Relaxed structures from a DFT study of BuNH2 adsorbed on α-cristobalite SiO2(101) with 2.4 OSiMe3 and 2.4 OH per nm²

They can include metastable forms and reference structures, such as a clean host or a free molecule. Learned potentials proposed many of the starting structures, and made any amorphous part.

A slab (C16H59NO64Si36), relaxed in r2SCAN+rVV10 with the first 40 atoms held:
176
Lattice="12.8567 0 0 -2.0524 12.6918 0 0 0 33" pbc="T T F"
H 7.08 2.814 5
H 3.353 5.987 5
H -0.375 9.16 5
H 8.755 12.333 5
H 1.73 0.184 5.474
H 10.859 3.357 5.474
H 7.132 6.53 5.474
H 3.405 9.703 5.474
O 5.86 1.102 6.332
O 2.133 4.275 6.332
O 11.262 7.448 6.332
O 7.535 10.621 6.332
Si 6.589 2.542 6.355
Si 2.862 5.715 6.355
Si -0.866 8.888 6.355
Si 8.264 12.061 6.355
Si 2.254 0.294 6.843
O 9.267 0.518 6.773
Si 11.383 3.467 6.843
O 5.539 3.691 6.773
Si 7.656 6.64 6.843
O 1.812 6.864 6.773
Si 3.929 9.813 6.843
O 10.941 10.037 6.773
O 0 2.816 6.898
O 9.129 5.989 6.898
O 5.402 9.162 6.898
O 1.675 12.335 6.898
Si 5.232 0.017 7.345
O 2.383 1.84 7.29
Si 1.505 3.19 7.345
O 11.512 5.013 7.29
Si 10.634 6.363 7.345
O 7.785 8.186 7.29
Si 6.907 9.536 7.345
O 4.058 11.358 7.29
O 7.806 2.577 7.414
O 4.078 5.75 7.414
O 0.351 8.923 7.414
O 9.48 12.096 7.414
Si 9.104 1.725 7.831
Si 5.375 4.891 7.846
Si 1.651 8.066 7.844
O 10.412 2.671 7.866
O 6.682 5.842 7.865
O 2.954 9.02 7.866
Si 10.776 11.236 7.851
O -0.773 12.187 7.866
O 5.281 0.642 8.833
O 1.556 3.808 8.841
O 10.682 6.992 8.833
O 6.907 10.134 8.859
O 8.878 1.138 9.309
O 5.168 4.279 9.324
O 1.459 7.476 9.332
O 10.553 10.652 9.34
O 0.45 1.904 10.245
O 9.527 5.101 10.209
O 2.079 11.432 10.214
Si 4.807 0.209 10.31
Si 1.101 3.381 10.328
Si 10.205 6.566 10.314
O 5.82 8.248 10.31
Si 6.468 9.722 10.367
O 11.069 0.589 10.678
O 3.698 1.249 10.85
Si 9.581 1.199 10.754
O 7.334 3.725 10.756
Si 5.835 4.331 10.795
O 3.608 6.943 10.814
Si 2.115 7.534 10.806
O -0.152 10.11 10.761
Si -1.655 10.695 10.82
O -0.007 4.419 10.879
O 9.117 7.621 10.861
O 5.383 10.769 10.967
O 6.054 0.247 11.329
Si 12.538 0.911 11.271
O 9.685 2.714 11.325
Si 8.828 4.085 11.26
O 5.934 5.842 11.345
O 11.463 6.582 11.324
Si 1.342 10.448 11.27
O 2.347 3.428 11.354
Si 5.105 7.243 11.375
O 2.151 9.055 11.377
O 7.739 9.783 11.365
O -1.562 12.211 11.387
O 8.68 0.307 11.734
Si 3.598 2.524 11.841
O 4.939 3.422 11.784
Si -0.127 5.718 11.834
O 1.204 6.633 11.785
O 10.318 9.79 11.818
Si 8.979 8.881 11.87
Si 5.285 12.111 11.86
O 12.481 1.548 12.761
O 8.858 4.711 12.759
O 1.369 11.101 12.762
H 12.109 2.428 12.868
H 8.312 5.487 12.925
O 5.162 7.803 12.863
H 1.022 11.993 12.874
O 3.367 1.969 13.335
H 7.466 2.315 13.329
O -0.327 5.237 13.358
O 8.763 8.33 13.36
H 4.441 8.354 13.368
O 5.128 11.842 13.448
H -0.08 8.26 13.614
H 11.048 7.982 13.802
H 2.484 8.947 13.75
H 3.531 10.165 13.865
H 5.907 1.839 13.988
N 3.384 9.198 14.148
H 7.988 12.291 14.074
C 6.973 1.896 14.209
H 3.573 4.944 14.159
H 6.568 6.329 14.186
H 9.875 1.331 14.291
C -0.846 7.879 14.298
H 6.104 9.624 14.328
H 0.801 3.373 14.514
Si 7.687 0.229 14.632
C 9.555 0.362 14.684
H 5.049 4.132 14.674
Si -0.446 6.122 14.765
Si 3.132 2.601 14.859
C 3.988 4.256 14.902
Si 8.066 8.181 14.854
H 0.861 1.692 15.032
H 7.122 2.608 15.027
H 7.998 5.684 15.044
H 1.974 6.536 14.989
C 7.275 6.501 15.001
C 6.838 9.535 15.126
C 1.306 2.677 15.184
H -0.853 8.532 15.172
H 7.355 10.489 15.236
H 10.174 5.207 15.273
C 3.305 9.131 15.613
H 9.939 0.273 15.704
C 1.187 6.174 15.656
C 11.141 5.219 15.778
H 1.173 9.279 15.766
H 1.998 10.818 15.82
H 3.548 0.401 15.892
H 11.465 4.18 15.888
H 3.906 4.737 15.88
H 6.698 6.462 15.93
H 3.354 8.081 15.917
H 4.194 9.617 16.015
C 3.877 1.424 16.092
H 4.965 1.438 16.084
H 1.501 5.21 16.05
H 6.313 9.336 16.064
H 9.867 9.357 16.081
H 1.107 2.983 16.215
H 10.09 7.609 16.227
C 9.347 8.402 16.191
C 2.054 9.783 16.178
H 3.922 12.042 16.214
C 4.978 12.313 16.267
H 1.114 6.874 16.494
H 5.538 11.45 16.627
H 11.01 5.634 16.779
H 7.128 0.413 17.015
H 3.546 1.682 17.102
H 8.83 8.418 17.155
C 1.995 9.758 17.699
H -0.166 9.814 17.868
H 0.598 11.401 17.918
H 2.095 8.725 18.049
H 2.857 10.302 18.102
C 0.705 10.362 18.238
H 0.674 10.343 19.328

A slab (C16H59NO64Si36), relaxed in r2SCAN+rVV10 with the first 40 atoms held:
176
Lattice="12.8567 0 0 -2.0524 12.6918 0 0 0 33" pbc="T T F"
H 7.08 2.814 5
H 3.353 5.987 5
H -0.375 9.16 5
H 8.755 12.333 5
H 1.73 0.184 5.474
H 10.859 3.357 5.474
H 7.132 6.53 5.474
H 3.405 9.703 5.474
O 5.86 1.102 6.332
O 2.133 4.275 6.332
O 11.262 7.448 6.332
O 7.535 10.621 6.332
Si 6.589 2.542 6.355
Si 2.862 5.715 6.355
Si -0.866 8.888 6.355
Si 8.264 12.061 6.355
Si 2.254 0.294 6.843
O 9.267 0.518 6.773
Si 11.383 3.467 6.843
O 5.539 3.691 6.773
Si 7.656 6.64 6.843
O 1.812 6.864 6.773
Si 3.929 9.813 6.843
O 10.941 10.037 6.773
O 0 2.816 6.898
O 9.129 5.989 6.898
O 5.402 9.162 6.898
O 1.675 12.335 6.898
Si 5.232 0.017 7.345
O 2.383 1.84 7.29
Si 1.505 3.19 7.345
O 11.512 5.013 7.29
Si 10.634 6.363 7.345
O 7.785 8.186 7.29
Si 6.907 9.536 7.345
O 4.058 11.358 7.29
O 7.806 2.577 7.414
O 4.078 5.75 7.414
O 0.351 8.923 7.414
O 9.48 12.096 7.414
Si 9.104 1.725 7.831
Si 5.375 4.89 7.847
Si 1.651 8.066 7.844
O 10.412 2.671 7.866
O 6.682 5.842 7.865
O 2.954 9.02 7.865
Si 10.776 11.236 7.85
O -0.773 12.187 7.866
O 5.284 0.64 8.834
O 1.556 3.81 8.84
O 10.683 6.994 8.832
O 6.907 10.132 8.861
O 8.88 1.138 9.309
O 5.168 4.278 9.325
O 1.46 7.477 9.333
O 10.553 10.653 9.339
O 0.46 1.898 10.242
O 9.529 5.099 10.206
O 2.091 11.426 10.221
Si 4.814 0.206 10.312
Si 1.105 3.377 10.327
Si 10.208 6.564 10.312
O 5.826 8.247 10.319
Si 6.474 9.721 10.37
O 11.075 0.592 10.675
Si 9.587 1.201 10.753
O 7.337 3.723 10.753
Si 5.838 4.328 10.795
O 3.613 6.944 10.811
Si 2.118 7.53 10.807
O -0.146 10.113 10.751
Si -1.65 10.693 10.817
O 3.704 1.245 10.851
O -0.008 4.408 10.882
O 9.119 7.617 10.86
O 5.391 10.768 10.973
O 6.062 0.247 11.331
Si 12.544 0.91 11.269
O 9.688 2.715 11.324
O 2.353 3.427 11.35
Si 8.83 4.084 11.258
O 5.937 5.839 11.346
O 11.469 6.579 11.319
Si 1.345 10.445 11.272
Si 5.108 7.239 11.38
O 2.148 9.048 11.385
O 7.749 9.783 11.364
O -1.561 12.207 11.389
O 8.688 0.308 11.735
Si 3.602 2.522 11.84
O 4.943 3.419 11.786
Si -0.126 5.711 11.832
O 1.21 6.62 11.781
O 10.329 9.783 11.815
Si 8.987 8.878 11.869
Si 5.293 12.112 11.863
O 12.488 1.549 12.758
O 8.859 4.712 12.757
O 1.364 11.095 12.765
H 12.12 2.432 12.863
H 8.313 5.487 12.923
O 5.161 7.788 12.872
H 1.016 11.987 12.875
O 3.366 1.966 13.332
H 7.468 2.32 13.342
O -0.331 5.236 13.356
O 8.775 8.326 13.358
H 4.454 8.362 13.376
O 5.141 11.845 13.452
H -0.059 8.266 13.606
H 11.07 7.989 13.805
H 2.52 9.014 13.75
H 3.607 10.196 13.9
H 5.916 1.834 14.009
H 8.008 12.303 14.062
C 6.983 1.895 14.223
H 3.643 4.91 14.238
H 6.58 6.33 14.206
N 3.425 9.228 14.158
H 9.887 1.341 14.282
C -0.82 7.886 14.295
H 6.125 9.625 14.325
H 0.819 3.386 14.512
Si 7.707 0.229 14.636
C 9.574 0.371 14.676
H 5.089 4.051 14.759
Si -0.416 6.13 14.761
Si 3.132 2.563 14.868
H 2.009 6.531 14.924
Si 8.086 8.183 14.856
H 0.841 1.702 15.027
H 7.134 2.603 15.043
C 4.027 4.194 14.97
H 8.02 5.687 15.046
C 7.296 6.503 15.013
C 6.861 9.54 15.121
C 1.306 2.678 15.184
H -0.821 8.539 15.169
H 7.382 10.493 15.221
H 10.209 5.232 15.326
C 1.238 6.177 15.612
C 3.338 9.124 15.621
H 9.964 0.283 15.693
H 3.467 0.324 15.841
C 11.188 5.239 15.807
H 1.206 9.272 15.762
H 11.507 4.198 15.916
H 6.73 6.463 15.949
H 3.381 8.066 15.899
H 2.034 10.808 15.856
H 3.937 4.652 15.958
H 1.555 5.213 16.003
H 4.225 9.597 16.042
C 3.835 1.327 16.068
H 4.923 1.302 16.054
H 6.339 9.352 16.063
H 9.894 9.364 16.067
H 1.108 2.986 16.214
H 10.113 7.617 16.227
C 9.372 8.411 16.187
C 2.085 9.766 16.192
H 3.963 12.008 16.223
C 5.011 12.306 16.274
H 1.19 6.881 16.448
H 5.592 11.46 16.64
H 11.085 5.661 16.809
H 7.141 0.414 17.016
H 3.52 1.569 17.087
H 8.859 8.437 17.153
C 2.012 9.712 17.711
H -0.151 9.752 17.858
H 0.604 11.343 17.936
H 2.114 8.672 18.044
H 2.867 10.251 18.133
C 0.713 10.3 18.245
H 0.668 10.268 19.334

A slab (C16H59NO64Si36), relaxed in r2SCAN+rVV10 with the first 40 atoms held:
176
Lattice="12.8567 0 0 -2.0524 12.6918 0 0 0 33" pbc="T T F"
H 7.08 2.814 5
H 3.353 5.987 5
H -0.375 9.16 5
H 8.755 12.333 5
H 1.73 0.184 5.474
H 10.859 3.357 5.474
H 7.132 6.53 5.474
H 3.405 9.703 5.474
O 5.86 1.102 6.332
O 2.133 4.275 6.332
O 11.262 7.448 6.332
O 7.535 10.621 6.332
Si 6.589 2.542 6.355
Si 2.862 5.715 6.355
Si -0.866 8.888 6.355
Si 8.264 12.061 6.355
Si 2.254 0.294 6.843
O 9.267 0.518 6.773
Si 11.383 3.467 6.843
O 5.539 3.691 6.773
Si 7.656 6.64 6.843
O 1.812 6.864 6.773
Si 3.929 9.813 6.843
O 10.941 10.037 6.773
O 0 2.816 6.898
O 9.129 5.989 6.898
O 5.402 9.162 6.898
O 1.675 12.335 6.898
Si 5.232 0.017 7.345
O 2.383 1.84 7.29
Si 1.505 3.19 7.345
O 11.512 5.013 7.29
Si 10.634 6.363 7.345
O 7.785 8.186 7.29
Si 6.907 9.536 7.345
O 4.058 11.358 7.29
O 7.806 2.577 7.414
O 4.078 5.75 7.414
O 0.351 8.923 7.414
O 9.48 12.096 7.414
Si 9.106 1.719 7.844
Si 5.375 4.893 7.842
Si 1.648 8.071 7.833
O 10.407 2.676 7.866
O 6.683 5.842 7.866
O 2.958 9.014 7.866
Si 10.777 11.234 7.853
O -0.774 12.188 7.864
O 5.285 0.64 8.836
O 10.684 6.993 8.832
O 6.979 10.157 8.835
O 1.488 3.781 8.866
O 8.919 1.118 9.328
O 5.152 4.308 9.328
O 1.412 7.493 9.315
O 10.577 10.62 9.332
O 5.878 8.227 10.209
O 2.048 11.437 10.191
Si 4.801 0.198 10.311
O 9.613 5.085 10.257
Si 10.247 6.573 10.324
Si 6.506 9.713 10.31
O 0.424 1.925 10.38
Si 1.09 3.39 10.393
O 3.625 6.95 10.628
O 7.353 3.799 10.686
Si 2.14 7.56 10.748
O 11.076 0.58 10.809
Si 9.579 1.158 10.802
Si 5.843 4.35 10.785
O -0.133 10.055 10.79
Si -1.628 10.677 10.813
O 5.374 10.739 10.83
O 3.715 1.251 10.867
O 9.129 7.602 10.87
O 0.029 4.441 11.032
Si 5.091 7.252 11.234
O 6.051 0.2 11.333
O 2.404 3.456 11.338
Si 8.835 4.081 11.259
O 11.513 6.639 11.319
O 2.234 9.071 11.33
Si 1.365 10.437 11.27
O -1.508 12.192 11.345
Si 12.559 0.889 11.412
O 9.615 2.677 11.375
O 5.893 5.858 11.38
O 7.728 9.762 11.36
O 8.655 0.248 11.762
Si 3.633 2.537 11.841
O 4.997 3.406 11.776
O 1.279 6.662 11.761
O 10.312 9.792 11.81
Si 5.273 12.021 11.809
Si -0.082 5.805 11.89
Si 8.983 8.876 11.864
O 5.009 7.896 12.719
O 8.813 4.682 12.772
H 4.652 8.784 12.82
O 1.415 11.089 12.757
O 12.576 1.39 12.921
H 8.447 5.562 12.905
H 0.969 11.933 12.887
H 0.065 8.684 13.235
O 8.721 8.32 13.344
O 5.093 11.494 13.32
O 3.439 2.026 13.354
H 11.939 2.056 13.39
O -0.277 5.587 13.485
H 7.59 1.863 13.788
H 5.869 1.506 13.914
H 10.075 2.958 13.905
H 11.317 8.381 13.882
H 2.514 6.925 14.079
C -0.478 8.37 14.128
H 11.329 3.943 14.188
H 4.2 4.965 14.186
N 11.017 2.979 14.282
H 1.162 3.871 14.337
C 6.827 1.407 14.427
H 6.257 9.598 14.558
H 7.637 12.581 14.623
H 5.497 3.887 14.693
Si 0.111 6.7 14.685
Si 5.194 12.314 14.766
Si 3.315 2.737 14.854
C 4.474 4.198 14.915
Si 8.285 8.216 14.935
H -0.296 9.13 14.892
H 0.945 2.278 15.043
H 7.546 5.852 15.015
H 9.307 5.94 15.048
C 1.944 6.772 14.997
H 5.836 7.947 14.987
C 1.539 3.192 15.102
C 6.528 8.761 15.202
H 6.781 1.991 15.349
C 8.396 6.417 15.41
C 6.943 12.257 15.404
H 2.319 5.874 15.487
H 9.601 10.242 15.501
H 2.995 11.476 15.491
H 11.062 1.47 15.727
C 11.013 2.562 15.692
H 2.152 7.621 15.656
H 7.252 11.27 15.744
H 4.468 4.666 15.903
C 4.004 11.459 15.908
H 3.147 0.568 16.018
H 8.896 2.682 16.003
C 9.453 9.256 15.95
H 4.298 10.414 16.026
H 1.383 3.647 16.084
H 10.434 8.79 16.052
H 9.098 0.253 16.247
H 4.79 1.196 16.166
C 3.74 1.476 16.155
H 11.934 2.924 16.151
H 11.034 6.204 16.192
H 6.389 9.069 16.242
C -0.736 6.15 16.251
H 9.761 4.139 16.44
C 9.811 3.047 16.485
H -0.459 5.127 16.516
H 8.37 6.31 16.499
H 3.974 11.916 16.899
H 9.049 9.404 16.955
H 3.491 1.882 17.14
H -0.42 6.797 17.075
C 9.836 2.6 17.94
H 9.969 1.513 17.989
H 7.689 2.545 18.231
H 10.714 3.032 18.434
C 8.572 2.998 18.69
H 8.432 4.082 18.668
H 8.604 2.686 19.735

A slab (C16H59NO64Si36), relaxed in r2SCAN+rVV10 with the first 40 atoms held:
176
Lattice="12.8567 0 0 -2.0524 12.6918 0 0 0 33" pbc="T T F"
H 7.08 2.814 5
H 3.353 5.987 5
H -0.375 9.16 5
H 8.755 12.333 5
H 1.73 0.184 5.474
H 10.859 3.357 5.474
H 7.132 6.53 5.474
H 3.405 9.703 5.474
O 5.86 1.102 6.332
O 2.133 4.275 6.332
O 11.262 7.448 6.332
O 7.535 10.621 6.332
Si 6.589 2.542 6.355
Si 2.862 5.715 6.355
Si -0.866 8.888 6.355
Si 8.264 12.061 6.355
Si 2.254 0.294 6.843
O 9.267 0.518 6.773
Si 11.383 3.467 6.843
O 5.539 3.691 6.773
Si 7.656 6.64 6.843
O 1.812 6.864 6.773
Si 3.929 9.813 6.843
O 10.941 10.037 6.773
O 0 2.816 6.898
O 9.129 5.989 6.898
O 5.402 9.162 6.898
O 1.675 12.335 6.898
Si 5.232 0.017 7.345
O 2.383 1.84 7.29
Si 1.505 3.19 7.345
O 11.512 5.013 7.29
Si 10.634 6.363 7.345
O 7.785 8.186 7.29
Si 6.907 9.536 7.345
O 4.058 11.358 7.29
O 7.806 2.577 7.414
O 4.078 5.75 7.414
O 0.351 8.923 7.414
O 9.48 12.096 7.414
Si 9.104 1.725 7.831
Si 5.376 4.891 7.847
Si 1.65 8.066 7.843
O 10.412 2.671 7.866
O 6.682 5.842 7.865
O 2.954 9.019 7.866
Si 10.776 11.236 7.851
O -0.773 12.187 7.866
O 5.287 0.641 8.833
O 1.558 3.806 8.842
O 10.684 6.994 8.832
O 6.906 10.129 8.861
O 8.877 1.135 9.306
O 5.17 4.284 9.328
O 1.45 7.474 9.329
O 10.558 10.652 9.341
O 0.427 1.916 10.246
O 9.512 5.111 10.205
O 2.058 11.443 10.208
Si 4.798 0.214 10.307
Si 1.091 3.387 10.328
Si 10.195 6.574 10.31
O 5.802 8.255 10.32
Si 6.457 9.726 10.369
O 11.056 0.583 10.691
Si 9.571 1.202 10.755
O 3.69 1.265 10.829
O 7.326 3.734 10.775
Si 5.827 4.34 10.803
O 3.592 6.932 10.812
Si 2.104 7.539 10.803
O 9.108 7.637 10.844
O -0.158 10.111 10.786
Si -1.66 10.701 10.826
O -0.012 4.439 10.864
O 5.375 10.783 10.954
O 6.029 0.243 11.345
Si 12.527 0.917 11.275
O 9.684 2.721 11.312
Si 8.826 4.091 11.262
O 11.446 6.59 11.33
Si 1.342 10.453 11.271
O 2.329 3.429 11.364
O 5.922 5.852 11.354
Si 5.083 7.247 11.379
O 2.158 9.062 11.36
O 7.723 9.785 11.374
O -1.567 12.22 11.385
O 8.656 0.325 11.734
Si 3.588 2.527 11.837
O 4.924 3.433 11.787
Si -0.14 5.728 11.831
O 1.185 6.654 11.791
O 10.303 9.802 11.821
Si 8.969 8.886 11.867
Si 5.271 12.113 11.864
O 12.473 1.553 12.765
O 8.878 4.712 12.762
O 1.395 11.1 12.766
H 12.107 2.437 12.872
H 8.334 5.486 12.942
O 5.119 7.819 12.864
H 1.081 12.003 12.883
O 3.367 1.951 13.325
H 7.511 2.316 13.348
O -0.338 5.233 13.35
H 4.354 8.278 13.383
O 8.761 8.317 13.352
O 5.132 11.832 13.45
H -0.08 8.269 13.634
H 11.055 7.981 13.85
H 3.181 9.965 13.803
H 2.32 8.611 13.911
H 5.947 1.835 13.99
H 8.005 12.267 14.023
H 6.569 6.297 14.148
C 7.012 1.887 14.219
H 3.65 4.902 14.199
N 3.206 9.024 14.192
H 9.915 1.3 14.295
C -0.83 7.872 14.327
H 6.084 9.597 14.306
H 0.818 3.368 14.512
Si 7.717 0.211 14.629
C 9.588 0.325 14.662
H 5.09 4.051 14.746
Si -0.423 6.109 14.765
Si 8.05 8.162 14.84
Si 3.138 2.559 14.86
C 4.026 4.195 14.944
H 2.018 6.452 14.927
H 0.856 1.681 15.012
H 7.155 2.587 15.048
H 7.983 5.665 15.041
C 7.259 6.48 14.975
C 6.819 9.512 15.104
C 1.312 2.659 15.179
H -0.822 8.51 15.212
H 7.334 10.467 15.209
H 10.199 5.212 15.319
C 1.231 6.138 15.617
H 9.983 0.201 15.673
C 3.255 9.121 15.658
H 2.031 10.861 15.749
C 11.178 5.213 15.802
H 3.474 0.341 15.894
H 11.493 4.17 15.904
H 3.926 4.665 15.925
H 6.661 6.446 15.891
H 4.187 9.622 15.922
H 4.944 1.314 16.035
H 1.522 5.176 16.033
H 6.295 9.317 16.044
H 1.146 9.374 16.003
C 3.857 1.349 16.075
H 3.311 8.107 16.062
H 9.845 9.325 16.089
H 1.111 2.955 16.211
H 10.064 7.575 16.217
C 9.323 8.37 16.186
H 3.964 12.036 16.221
C 2.082 9.889 16.251
C 5.019 12.307 16.271
H 1.199 6.861 16.437
H 5.579 11.447 16.637
H 11.074 5.628 16.806
H 7.169 0.414 17.013
H 3.57 1.629 17.092
H 8.801 8.376 17.148
C 2.174 10.094 17.762
H 3.143 10.543 18.005
H 1.418 10.825 18.066
H 2.739 8.064 18.327
H 1.003 8.373 18.369
C 1.983 8.814 18.568
H 2.045 9.009 19.64
